Relaxed surfaces of TmPt4 (Imma)

Miller indices refer to the conventional cell with roughly a = 4.3 Å, b = 5.7 Å, c = 14.0 Å. A slab's termination, or an adsorbate's site, needn't be the most stable one. Unless it was free, the lattice is the bulk crystal's, which may come from another functional.

A (121) slab with O added as an adsorbate (1 O, 32 Pt and 8 Tm atoms), relaxed in RPBE with the first 20 atoms held:
41
Lattice="7.9041 0 0 -3.4483 9.3657 0 0 0 23.4321" pbc="T T F"
Tm 6.616 1.734 6.627
Pt -1.184 4.686 6.592
Pt 0.841 9.108 6.706
Pt 1.028 6.371 6.818
Pt -1.914 7.217 6.905
Pt 1.204 3.511 7.01
Pt 3.452 8.198 6.961
Pt 1.341 0.548 7.116
Tm 3.807 5.233 7.195
Pt 3.514 2.185 7.373
Pt 5.553 3.244 8.743
Pt -0.107 7.935 8.884
Pt 5.627 0.425 9.045
Tm -0.067 5.08 9.095
Pt 0.1 2.106 9.222
Pt 2.373 6.8 9.361
Tm -3.061 8.425 9.42
Pt 2.638 3.843 9.53
Pt 2.568 0.999 9.695
Pt 4.752 5.537 9.904
Pt 4.576 2.078 11.054
Pt -1.122 6.619 11.244
Pt -1.178 3.726 11.391
Pt 6.926 0.817 11.514
Tm 0.998 8.567 11.547
Pt 1.314 5.414 11.705
Pt 3.613 7.167 11.875
Tm 1.589 2.495 11.99
Pt 3.805 4.381 12.083
Pt -2.013 9.031 12.058
Pt 5.81 5.417 13.497
Pt 0.205 6.789 13.839
Tm 5.054 2.482 14.018
Pt 0.054 3.909 13.954
Pt 3.212 0.061 14.104
Pt -0.038 1.1 14.078
Pt 2.313 8.583 14.059
Pt 4.894 7.793 14.211
Tm 2.878 5.326 14.475
Pt 2.086 2.417 14.804
O 3.761 3.573 15.363

A (121) slab (32 Pt and 8 Tm atoms), relaxed in RPBE with the first 20 atoms held:
40
Lattice="7.9041 0 0 -3.4483 9.3657 0 0 0 23.4321" pbc="T T F"
Tm 6.616 1.734 6.627
Pt -1.184 4.686 6.592
Pt 0.841 9.108 6.706
Pt 1.028 6.371 6.818
Pt -1.914 7.217 6.905
Pt 1.204 3.511 7.01
Pt 3.452 8.198 6.961
Pt 1.341 0.548 7.116
Tm 3.807 5.233 7.195
Pt 3.514 2.185 7.373
Pt 5.553 3.244 8.743
Pt -0.107 7.935 8.884
Pt 5.627 0.425 9.045
Tm -0.067 5.08 9.095
Pt 0.1 2.106 9.222
Pt 2.373 6.8 9.361
Tm -3.061 8.425 9.42
Pt 2.638 3.843 9.53
Pt 2.568 0.999 9.695
Pt 4.752 5.537 9.904
Pt 4.567 2.125 11.026
Pt -1.149 6.663 11.239
Pt -1.221 3.819 11.401
Tm 1.027 8.603 11.514
Pt 6.947 0.863 11.573
Pt 1.319 5.556 11.709
Tm 1.487 2.584 11.839
Pt 3.693 7.239 11.887
Pt -1.927 9.092 12.045
Pt 3.771 4.416 12.188
Pt 5.811 5.474 13.562
Tm 5.512 2.425 13.734
Pt 0.084 7.103 13.822
Pt 0.211 4.146 13.927
Pt 3.324 0.436 14.024
Pt 2.419 8.827 13.973
Pt 0.39 1.292 14.113
Pt -2.863 7.92 14.225
Pt 2.603 2.973 14.341
Tm 2.715 5.925 14.305

A (121) slab with O2H added as an adsorbate (1 H, 2 O, 32 Pt and 8 Tm atoms), relaxed in RPBE with the first 20 atoms held:
43
Lattice="7.9041 0 0 -3.4483 9.3657 0 0 0 23.4321" pbc="T T F"
Tm 6.616 1.734 6.627
Pt -1.184 4.686 6.592
Pt 0.841 9.108 6.706
Pt 1.028 6.371 6.818
Pt -1.914 7.217 6.905
Pt 1.204 3.511 7.01
Pt 3.452 8.198 6.961
Pt 1.341 0.548 7.116
Tm 3.807 5.233 7.195
Pt 3.514 2.185 7.373
Pt 5.553 3.244 8.743
Pt -0.107 7.935 8.884
Pt 5.627 0.425 9.045
Tm -0.067 5.08 9.095
Pt 0.1 2.106 9.222
Pt 2.373 6.8 9.361
Tm -3.061 8.425 9.42
Pt 2.638 3.843 9.53
Pt 2.568 0.999 9.695
Pt 4.752 5.537 9.904
Pt 4.556 2.151 11.023
Pt -1.142 6.663 11.228
Pt -1.206 3.807 11.383
Tm 0.997 8.619 11.492
Pt 6.932 0.851 11.568
Pt 1.327 5.549 11.705
Tm 1.485 2.548 11.825
Pt 3.683 7.23 11.888
Pt -1.982 9.026 12.136
Pt 3.761 4.439 12.229
Pt 5.865 5.485 13.511
Tm 5.509 2.438 13.717
Pt 0.143 7.084 13.806
Pt 0.234 4.137 13.916
Pt 2.399 8.884 13.904
Pt 3.315 0.409 14.032
Pt 0.369 1.313 14.115
Pt 2.607 2.939 14.303
Pt -2.908 7.905 14.286
Tm 2.786 5.941 14.539
O 3.909 7.153 16.032
H 5.081 5.567 16.232
O 4.14 5.691 16.488

A (121) slab with O2H added as an adsorbate (1 H, 2 O, 32 Pt and 8 Tm atoms), relaxed in RPBE with the first 20 atoms held:
43
Lattice="7.9041 0 0 -3.4483 9.3657 0 0 0 23.4321" pbc="T T F"
Tm 6.616 1.734 6.627
Pt -1.184 4.686 6.592
Pt 0.841 9.108 6.706
Pt 1.028 6.371 6.818
Pt -1.914 7.217 6.905
Pt 1.204 3.511 7.01
Pt 3.452 8.198 6.961
Pt 1.341 0.548 7.116
Tm 3.807 5.233 7.195
Pt 3.514 2.185 7.373
Pt 5.553 3.244 8.743
Pt -0.107 7.935 8.884
Pt 5.627 0.425 9.045
Tm -0.067 5.08 9.095
Pt 0.1 2.106 9.222
Pt 2.373 6.8 9.361
Tm -3.061 8.425 9.42
Pt 2.638 3.843 9.53
Pt 2.568 0.999 9.695
Pt 4.752 5.537 9.904
Pt 4.56 2.114 11.026
Pt -1.133 6.618 11.22
Pt -1.176 3.742 11.389
Tm 1.021 8.584 11.547
Pt 6.91 0.827 11.564
Pt 1.315 5.525 11.773
Pt 3.67 7.227 11.89
Tm 1.598 2.53 11.979
Pt -1.983 9.023 12.029
Pt 3.748 4.407 12.131
Pt 5.782 5.357 13.482
Tm 5.299 2.36 13.746
Pt -0.024 7.001 13.793
Pt 0.091 3.958 13.945
Pt 3.163 0.325 14.074
Pt 0.233 1.173 14.066
Pt 2.218 8.812 14.166
Pt -2.703 7.846 14.264
Tm 2.737 5.727 14.487
Pt 2.244 2.645 14.909
O 3.504 7.558 15.318
O 3.133 4.241 16.037
H 2.981 4.098 16.983

A (121) slab with O2H added as an adsorbate (1 H, 2 O, 32 Pt and 8 Tm atoms), relaxed in RPBE with the first 20 atoms held:
43
Lattice="7.9041 0 0 -3.4483 9.3657 0 0 0 23.4321" pbc="T T F"
Tm 6.616 1.734 6.627
Pt -1.184 4.686 6.592
Pt 0.841 9.108 6.706
Pt 1.028 6.371 6.818
Pt -1.914 7.217 6.905
Pt 1.204 3.511 7.01
Pt 3.452 8.198 6.961
Pt 1.341 0.548 7.116
Tm 3.807 5.233 7.195
Pt 3.514 2.185 7.373
Pt 5.553 3.244 8.743
Pt -0.107 7.935 8.884
Pt 5.627 0.425 9.045
Tm -0.067 5.08 9.095
Pt 0.1 2.106 9.222
Pt 2.373 6.8 9.361
Tm -3.061 8.425 9.42
Pt 2.638 3.843 9.53
Pt 2.568 0.999 9.695
Pt 4.752 5.537 9.904
Pt 4.559 2.149 11.026
Pt -1.138 6.662 11.225
Pt -1.207 3.809 11.387
Tm 1.014 8.619 11.499
Pt 6.937 0.863 11.573
Pt 1.338 5.561 11.7
Tm 1.489 2.562 11.823
Pt 3.7 7.233 11.898
Pt -1.969 9.043 12.094
Pt 3.765 4.439 12.221
Pt 5.858 5.491 13.507
Tm 5.52 2.446 13.732
Pt 0.129 7.098 13.793
Pt 0.243 4.156 13.9
Pt 2.428 8.864 13.923
Pt 3.324 0.419 14.033
Pt 0.388 1.325 14.114
Pt 2.623 2.96 14.298
Pt -2.816 7.944 14.28
Tm 2.789 5.966 14.556
O 4.574 7.169 16.451
O 3.428 6.224 16.575
H 4.192 7.959 16.885

A (121) slab with O added as an adsorbate (1 O, 32 Pt and 8 Tm atoms), relaxed in r2SCAN with the first 20 atoms held:
41
Lattice="7.8125 0 0 -3.4585 9.2126 0 0 0 23.289" pbc="T T F"
Tm 6.529 1.702 6.61
Pt -1.198 4.61 6.604
Pt 0.791 8.962 6.699
Pt 0.993 6.261 6.809
Pt -1.947 7.093 6.908
Pt 3.364 8.054 6.949
Pt 1.163 3.449 6.988
Pt 1.307 0.541 7.093
Tm 3.724 5.131 7.157
Pt 3.451 2.147 7.354
Pt 5.474 3.173 8.705
Pt -0.143 7.795 8.841
Pt 5.579 0.398 9.005
Tm -0.076 4.982 9.049
Pt 0.093 2.068 9.175
Pt 2.314 6.681 9.304
Tm -3.067 8.281 9.364
Pt 2.582 3.775 9.476
Pt 2.532 0.972 9.639
Pt 4.675 5.444 9.826
Pt 4.524 2.02 10.987
Pt -1.131 6.49 11.16
Pt -1.161 3.643 11.301
Pt 6.854 0.781 11.432
Tm 0.953 8.408 11.458
Pt 1.278 5.305 11.611
Pt 3.534 7.04 11.771
Tm 1.562 2.441 11.895
Pt 3.746 4.297 11.986
Pt -2.027 8.866 11.955
Pt 5.732 5.304 13.381
Pt 0.188 6.657 13.717
Pt 0.05 3.825 13.83
Tm 5.013 2.427 13.897
Pt 2.26 8.421 13.921
Pt 3.205 0.045 13.964
Pt -0.033 1.069 13.951
Pt 4.807 7.644 14.075
Tm 2.827 5.226 14.343
Pt 2.071 2.357 14.651
O 3.723 3.501 15.205

A (121) slab (32 Pt and 8 Tm atoms), relaxed in r2SCAN with the first 20 atoms held:
40
Lattice="7.8125 0 0 -3.4585 9.2126 0 0 0 23.289" pbc="T T F"
Tm 6.529 1.702 6.61
Pt -1.198 4.61 6.604
Pt 0.791 8.962 6.699
Pt 0.993 6.261 6.809
Pt -1.947 7.093 6.908
Pt 3.364 8.054 6.949
Pt 1.163 3.449 6.988
Pt 1.307 0.541 7.093
Tm 3.724 5.131 7.157
Pt 3.451 2.147 7.354
Pt 5.474 3.173 8.705
Pt -0.143 7.795 8.841
Pt 5.579 0.398 9.005
Tm -0.076 4.982 9.049
Pt 0.093 2.068 9.175
Pt 2.314 6.681 9.304
Tm -3.067 8.281 9.364
Pt 2.582 3.775 9.476
Pt 2.532 0.972 9.639
Pt 4.675 5.444 9.826
Pt 4.511 2.062 10.96
Pt -1.158 6.534 11.152
Pt -1.207 3.73 11.312
Tm 0.981 8.438 11.428
Pt 6.871 0.827 11.487
Pt 1.281 5.438 11.614
Tm 1.451 2.525 11.741
Pt 3.608 7.108 11.783
Pt -1.947 8.924 11.944
Pt 3.713 4.33 12.082
Pt 5.734 5.355 13.435
Tm 5.453 2.368 13.626
Pt 0.07 6.954 13.699
Pt 0.206 4.051 13.804
Pt 2.365 8.658 13.842
Pt 3.315 0.4 13.886
Pt 0.378 1.243 13.98
Pt -2.867 7.754 14.089
Pt 2.567 2.888 14.19
Tm 2.662 5.797 14.176

A (121) slab with O2H added as an adsorbate (1 H, 2 O, 32 Pt and 8 Tm atoms), relaxed in r2SCAN with the first 20 atoms held:
43
Lattice="7.8125 0 0 -3.4585 9.2126 0 0 0 23.289" pbc="T T F"
Tm 6.529 1.702 6.61
Pt -1.198 4.61 6.604
Pt 0.791 8.962 6.699
Pt 0.993 6.261 6.809
Pt -1.947 7.093 6.908
Pt 3.364 8.054 6.949
Pt 1.163 3.449 6.988
Pt 1.307 0.541 7.093
Tm 3.724 5.131 7.157
Pt 3.451 2.147 7.354
Pt 5.474 3.173 8.705
Pt -0.143 7.795 8.841
Pt 5.579 0.398 9.005
Tm -0.076 4.982 9.049
Pt 0.093 2.068 9.175
Pt 2.314 6.681 9.304
Tm -3.067 8.281 9.364
Pt 2.582 3.775 9.476
Pt 2.532 0.972 9.639
Pt 4.675 5.444 9.826
Pt 4.498 2.088 10.955
Pt -1.152 6.533 11.145
Pt -1.193 3.717 11.297
Tm 0.95 8.454 11.409
Pt 6.855 0.814 11.484
Pt 1.289 5.432 11.609
Tm 1.451 2.492 11.729
Pt 3.598 7.1 11.784
Pt -1.997 8.863 12.029
Pt 3.704 4.351 12.121
Pt 5.784 5.363 13.396
Tm 5.447 2.372 13.607
Pt 0.127 6.929 13.69
Pt 0.226 4.041 13.798
Pt 2.336 8.706 13.784
Pt 3.295 0.366 13.897
Pt 0.356 1.264 13.984
Pt 4.9 7.747 14.141
Pt 2.572 2.854 14.155
Tm 2.719 5.798 14.394
H 5.041 5.421 15.949
O 3.86 6.973 15.865
O 4.115 5.54 16.237
